Relaxed structures: Pt7ZnSi2

In Pt7ZnSi2, one Pt atom in 21 (11-fold site) was replaced by Ni or Ag. All runs used one cell of 30 atoms, in which the atoms and the lattice relaxed.

Ni substituting for Pt (11-fold site) in Pt7ZnSi2 (I4/mmm), 1 in 21, relaxed in r2SCAN:
30
Lattice="3.9659 3.9331 0 3.9619 -7.8623 0 -1.983 -1.9666 -9.6648" pbc="T T T"
Pt 1.98 -5.897 -9.653
Zn 3.963 -3.93 -9.655
Zn 0.008 -3.911 -9.645
Pt 1.974 -1.851 -9.628
Zn -0.01 -0.02 -9.645
Pt 1.99 1.852 -9.628
Pt 1.957 -7.878 -7.707
Pt 3.987 -5.966 -7.696
Pt 2.003 -3.916 -7.707
Pt -0.001 -1.966 -7.682
Pt 3.94 -1.895 -7.696
Ni 1.982 0.001 -7.659
Si 1.98 -5.897 -6.324
Si 1.983 -1.925 -6.337
Si 1.982 1.926 -6.337
Pt -0.001 -1.966 -4.851
Pt 1.982 0.001 -4.868
Pt 3.955 -5.901 -4.838
Pt 1.992 -3.919 -4.84
Pt 5.935 -3.942 -4.84
Pt 3.972 -1.96 -4.838
Si 3.957 -7.851 -3.369
Si 3.969 -0.01 -3.369
Si 3.963 -3.93 -3.346
Pt 1.979 -3.926 -1.961
Pt 5.948 -3.935 -1.961
Pt 1.982 0.001 -1.974
Pt 3.965 1.967 -2.016
Pt 3.963 -5.902 -1.946
Pt 3.964 -1.959 -1.946

Ni substituting for Pt (11-fold site) in Pt7ZnSi2 (I4/mmm), 1 in 21, relaxed in PBEsol (doubtful: it relaxed to a cell whose proportions differ from the given one's by over 8%):
30
Lattice="3.9542 3.9211 0 3.9505 -7.8385 0 -1.9771 -1.9606 -9.6027" pbc="T T T"
Pt 1.975 -5.879 -9.591
Zn -0.001 -3.901 -9.581
Zn 3.952 -3.919 -9.594
Pt 1.973 -1.863 -9.569
Zn 0 -0.019 -9.581
Pt 1.98 1.864 -9.569
Pt 1.951 -7.855 -7.662
Pt 3.97 -5.944 -7.653
Pt 1.999 -3.903 -7.662
Pt 3.934 -1.893 -7.653
Pt -0.001 -1.96 -7.645
Ni 1.976 0.001 -7.629
Si 1.975 -5.879 -6.28
Si 1.977 -1.913 -6.301
Si 1.976 1.914 -6.301
Pt 3.945 -5.883 -4.808
Pt 1.985 -3.906 -4.81
Pt 5.919 -3.932 -4.81
Pt -0.001 -1.96 -4.82
Pt 3.958 -1.954 -4.808
Pt 1.976 0.001 -4.832
Si 3.947 -7.829 -3.345
Si 3.952 -3.919 -3.325
Si 3.956 -0.008 -3.345
Pt 3.954 1.961 -1.988
Pt 3.951 -5.885 -1.927
Pt 1.974 -3.913 -1.942
Pt 5.93 -3.924 -1.942
Pt 3.953 -1.952 -1.927
Pt 1.976 0.001 -1.948

Ag substituting for Pt (11-fold site) in Pt7ZnSi2 (I4/mmm), 1 in 21, relaxed in r2SCAN:
30
Lattice="3.9371 3.991 0 3.9398 -7.9848 0 -1.9685 -1.9955 -9.7263" pbc="T T T"
Pt 1.978 -9.947 -9.722
Pt 1.97 -5.988 -9.718
Pt 1.963 -2.03 -9.722
Ag 1.969 0 -7.83
Pt 2.041 -7.963 -7.741
Pt 3.975 -5.928 -7.726
Pt 1.9 -4.013 -7.741
Pt 3.903 -2.057 -7.726
Pt 0 -1.996 -7.711
Si 1.97 -5.988 -6.356
Si 5.912 -5.915 -6.305
Si 1.966 -2.07 -6.305
Pt 3.947 -5.985 -4.856
Pt 3.931 -2.001 -4.856
Pt 1.969 0 -4.914
Pt 1.964 -4.019 -4.847
Pt 5.914 -3.966 -4.847
Pt 0 -1.996 -4.841
Si 3.939 -3.993 -3.37
Si 0.016 -0.004 -3.369
Si 3.922 0.003 -3.369
Pt 3.936 -5.983 -2.004
Pt 1.967 -3.994 -1.982
Pt 5.911 -3.992 -1.982
Pt 3.942 -2.003 -2.004
Pt 1.969 0 -1.975
Pt 3.938 1.995 -1.961
Zn 5.871 -5.973 -0.055
Zn 2.007 -2.013 -0.055
Zn 5.907 -1.997 -0.004

Ag substituting for Pt (11-fold site) in Pt7ZnSi2 (I4/mmm), 1 in 21, relaxed in PBEsol (doubtful: it relaxed to a cell whose proportions differ from the given one's by over 8%):
30
Lattice="3.9302 3.9729 0 3.9331 -7.9487 0 -1.9651 -1.9865 -9.6581" pbc="T T T"
Pt 1.974 -9.906 -9.655
Pt 1.967 -5.961 -9.651
Pt 1.96 -2.016 -9.655
Ag 1.966 0 -7.77
Pt 2.029 -7.932 -7.695
Pt 3.961 -5.907 -7.684
Pt 1.905 -3.991 -7.695
Pt 0 -1.987 -7.67
Pt 3.903 -2.043 -7.684
Si 1.967 -5.961 -6.311
Si 5.901 -5.901 -6.27
Si 1.964 -2.048 -6.27
Pt 1.966 0 -4.873
Pt 3.939 -5.959 -4.823
Pt 1.961 -3.997 -4.815
Pt 5.903 -3.952 -4.815
Pt 0 -1.987 -4.81
Pt 3.925 -1.991 -4.823
Si 3.932 -3.975 -3.347
Si 0.014 -0.003 -3.344
Si 3.917 0.002 -3.344
Pt 3.928 -5.956 -1.978
Pt 1.964 -3.975 -1.96
Pt 5.9 -3.975 -1.96
Pt 3.936 -1.993 -1.978
Pt 1.966 0 -1.953
Pt 3.931 1.986 -1.94
Zn 5.868 -5.948 -0.044
Zn 1.996 -2.002 -0.044
Zn 5.897 -1.988 -0.006
